Relaxed crystal structures

TiTa3B2N2 (Amm2), relaxed in r2SCAN:
{"group": "Amm2", "cell": {"a": 3.078, "b": 3.142, "c": 17.717}, "sites": [["Ta", "2a", 0, 0, 0.072], ["N", "2a", 0, 0, 0.1957], ["Ti", "2a", 0, 0, 0.3188], ["B", "2a", 0, 0, 0.4697], ["Ta", "2b", 0.5, 0, 0.9253], ["N", "2b", 0.5, 0, 0.8043], ["Ta", "2b", 0.5, 0, 0.6829], ["B", "2b", 0.5, 0, 0.5273]]}

Ti2Ta5B4N5 (P-6m2), relaxed in r2SCAN:
{"group": "P-6m2", "cell": {"a": 3.01, "c": 20.01}, "sites": [["Ta", "1a", 0, 0, 0], ["B", "2h", "1/3", "2/3", 0.0866], ["B", "2i", "2/3", "1/3", 0.0849], ["Ta", "2g", 0, 0, 0.1709], ["N", "2h", "1/3", "2/3", 0.2386], ["Ti", "2i", "2/3", "1/3", 0.2976], ["N", "2g", 0, 0, 0.3619], ["Ta", "2h", "1/3", "2/3", 0.4285], ["N", "1b", 0, 0, 0.5]]}

Ti5W3B4N4 (Pmm2), relaxed in r2SCAN:
{"group": "Pmm2", "cell": {"a": 3.045, "b": 3.086, "c": 16.994}, "sites": [["Ti", "1d", 0.5, 0.5, 0], ["B", "1a", 0, 0, 0.0434], ["B", "1c", 0.5, 0, 0.1013], ["W", "1b", 0, 0.5, 0.1473], ["W", "1c", 0.5, 0, 0.2514], ["B", "1b", 0, 0.5, 0.2958], ["B", "1d", 0.5, 0.5, 0.3565], ["W", "1a", 0, 0, 0.3982], ["N", "1a", 0, 0, 0.5191], ["Ti", "1d", 0.5, 0.5, 0.5133], ["Ti", "1a", 0, 0, 0.6384], ["N", "1d", 0.5, 0.5, 0.6373], ["N", "1a", 0, 0, 0.7604], ["Ti", "1d", 0.5, 0.5, 0.7637], ["Ti", "1a", 0, 0, 0.8823], ["N", "1d", 0.5, 0.5, 0.8828]]}

Ti5W3B4N4 (Amm2), relaxed in r2SCAN:
{"group": "Amm2", "cell": {"a": 6.062, "b": 3.052, "c": 17.258}, "sites": [["Ti", "2a", 0, 0, 0.0728], ["W", "2b", 0.5, 0, 0.0717], ["N", "2a", 0, 0, 0.1927], ["N", "2b", 0.5, 0, 0.1933], ["Ti", "2a", 0, 0, 0.3153], ["Ti", "2b", 0.5, 0, 0.3148], ["B", "2a", 0, 0, 0.4718], ["B", "2b", 0.5, 0, 0.4697], ["W", "4c", 0.2498, 0, 0.928], ["N", "4c", 0.2494, 0, 0.8066], ["Ti", "4c", 0.2494, 0, 0.6834], ["B", "4c", 0.2474, 0, 0.531]]}

Ti3VC2N2 (R-3m), relaxed in r2SCAN:
{"group": "R-3m", "cell": {"a": 2.994, "c": 29.316}, "sites": [["V", "3a", 0, 0, 0], ["Ti", "3b", 0, 0, 0.5], ["Ti", "6c", 0, 0, 0.2519], ["C", "6c", 0, 0, 0.3737], ["N", "6c", 0, 0, 0.1254]]}

TiTa3B2N2 (Pmmn), relaxed in r2SCAN:
{"group": "Pmmn", "origin": 1, "cell": {"a": 3.09, "b": 3.147, "c": 17.583}, "sites": [["Ta", "2b", 0, 0.5, 0.9469], ["B", "2b", 0, 0.5, 0.0984], ["B", "2a", 0, 0, 0.8453], ["Ta", "2a", 0, 0, 0.2004], ["N", "2a", 0, 0, 0.3234], ["Ta", "2a", 0, 0, 0.6878], ["Ti", "2a", 0, 0, 0.4444], ["N", "2a", 0, 0, 0.5632]]}
